Relaxed structures: Cu3AsS4

Hydrostatic pressure was applied to Cu3AsS4. The atoms and the lattice relaxed at each pressure.

Cu3AsS4 (I-42m), at 1.5 GPa, relaxed in r2SCAN (VASP):
{"group": "I-42m", "cell": {"a": 5.227, "c": 10.41}, "sites": [["As", "2b", 0, 0, 0.5], ["Cu", "2a", 0, 0, 0], ["Cu", "4d", 0, 0.5, 0.25], ["S", "8i", 0.2468, 0.2468, 0.3743]]}

Cu3AsS4 (I-42m), at 1.5 GPa, relaxed in PBEsol (VASP):
{"group": "I-42m", "cell": {"a": 5.202, "c": 10.357}, "sites": [["As", "2b", 0, 0, 0.5], ["Cu", "2a", 0, 0, 0], ["Cu", "4d", 0, 0.5, 0.25], ["S", "8i", 0.2491, 0.2491, 0.8727]]}

Cu3AsS4 (I-42m), at 3 GPa, relaxed in r2SCAN (VASP):
{"group": "I-42m", "cell": {"a": 5.2, "c": 10.359}, "sites": [["As", "2b", 0, 0, 0.5], ["Cu", "2a", 0, 0, 0], ["Cu", "4d", 0, 0.5, 0.25], ["S", "8i", 0.2471, 0.2471, 0.3742]]}

Cu3AsS4 (I-42m), at 3 GPa, relaxed in PBEsol (VASP):
{"group": "I-42m", "cell": {"a": 5.175, "c": 10.303}, "sites": [["As", "2b", 0, 0, 0.5], ["Cu", "2a", 0, 0, 0], ["Cu", "4d", 0, 0.5, 0.25], ["S", "8i", 0.2491, 0.2491, 0.8727]]}

Cu3AsS4 (I-42m), at 4.5 GPa, relaxed in r2SCAN (VASP):
{"group": "I-42m", "cell": {"a": 5.174, "c": 10.305}, "sites": [["As", "2b", 0, 0, 0.5], ["Cu", "2a", 0, 0, 0], ["Cu", "4d", 0, 0.5, 0.25], ["S", "8i", 0.2473, 0.2473, 0.3741]]}

Cu3AsS4 (I-42m), at 4.5 GPa, relaxed in PBEsol (VASP):
{"group": "I-42m", "cell": {"a": 5.15, "c": 10.252}, "sites": [["As", "2b", 0, 0, 0.5], ["Cu", "2a", 0, 0, 0], ["Cu", "4d", 0, 0.5, 0.25], ["S", "8i", 0.2491, 0.2491, 0.8727]]}

Cu3AsS4 (I-42m), at 6 GPa, relaxed in r2SCAN (VASP):
{"group": "I-42m", "cell": {"a": 5.149, "c": 10.256}, "sites": [["As", "2b", 0, 0, 0.5], ["Cu", "2a", 0, 0, 0], ["Cu", "4d", 0, 0.5, 0.25], ["S", "8i", 0.2475, 0.2475, 0.3741]]}

Cu3AsS4 (I-42m), at 6 GPa, relaxed in PBEsol (VASP):
{"group": "I-42m", "cell": {"a": 5.127, "c": 10.205}, "sites": [["As", "2b", 0, 0, 0.5], ["Cu", "2a", 0, 0, 0], ["Cu", "4d", 0, 0.5, 0.25], ["S", "8i", 0.249, 0.249, 0.8727]]}
